Relaxed surfaces of SiHg2O4 (Fddd)

Miller indices refer to the conventional cell with roughly a = 6.4 Å, b = 11.3 Å, c = 10.3 Å. A slab's termination, or an adsorbate's site, needn't be the most stable one. Unless it was free, the lattice is the bulk crystal's, which may come from another functional.

A (001) slab (8 Hg, 16 O and 4 Si atoms), relaxed in r2SCAN+rVV10:
28
Lattice="6.5016 0 0 -3.24 5.6368 0 0 0 24.0611" pbc="T T F"
O 2.78 3.959 7.016
O -1.138 4.496 7.016
Hg 0.821 4.228 7.221
Si -2.43 4.228 7.954
Hg -0.81 1.409 8.837
O 4.371 2.953 8.983
O -2.73 5.503 8.983
O 1.119 2.959 9.706
O 0.523 5.496 9.706
Hg 2.441 1.409 9.943
Si 0.821 4.228 10.694
Hg -2.43 4.228 11.423
O -0.433 3.913 11.699
O 2.075 4.542 11.699
O 1.187 1.095 12.362
O 3.695 1.723 12.362
Hg -0.81 1.409 12.638
Si 2.441 1.409 13.367
Hg 0.821 4.228 14.118
O 2.739 0.141 14.355
O 2.143 2.677 14.355
O 5.991 0.134 15.078
O -1.11 2.684 15.078
Hg -2.43 4.228 15.224
Si -0.81 1.409 16.107
Hg 2.441 1.409 16.84
O 4.4 1.141 17.045
O 0.481 1.678 17.045

A (001) slab (12 Hg, 24 O and 6 Si atoms), relaxed in r2SCAN+rVV10 with the first 20 atoms held:
42
Lattice="6.5016 0 0 -3.24 5.6368 0 0 0 29.3247" pbc="T T F"
Hg -2.43 4.228 11.466
O -0.422 3.9 11.728
O 2.063 4.556 11.728
O 1.198 1.081 12.334
O 3.683 1.737 12.334
Hg -0.81 1.409 12.596
Si 2.441 1.409 13.346
Hg 0.821 4.228 14.097
O 2.776 0.169 14.359
O 2.106 2.65 14.359
O 6.026 0.169 14.965
O -1.145 2.65 14.965
Hg -2.43 4.228 15.227
Si -0.81 1.409 15.978
Hg 2.441 1.409 16.729
O 4.449 1.081 16.991
O 0.432 1.737 16.991
O 2.829 3.9 17.597
O -1.188 4.556 17.597
Hg 0.821 4.228 17.859
O 2.781 3.957 7.045
O -1.139 4.498 7.045
Hg 0.821 4.228 7.246
Si -2.43 4.228 7.983
Hg -0.81 1.409 8.865
O 4.375 2.955 9.014
O -2.733 5.5 9.014
O 1.122 2.965 9.722
O 0.519 5.491 9.722
Hg 2.441 1.409 9.95
Si 0.821 4.228 10.71
Si -2.43 4.228 18.614
Hg -0.81 1.409 19.375
O 4.373 2.965 19.603
O -2.732 5.491 19.603
O 1.124 2.955 20.311
O 0.518 5.5 20.311
Hg 2.441 1.409 20.46
Si 0.821 4.228 21.342
Hg -2.43 4.228 22.079
O -0.47 3.957 22.28
O 2.112 4.498 22.28
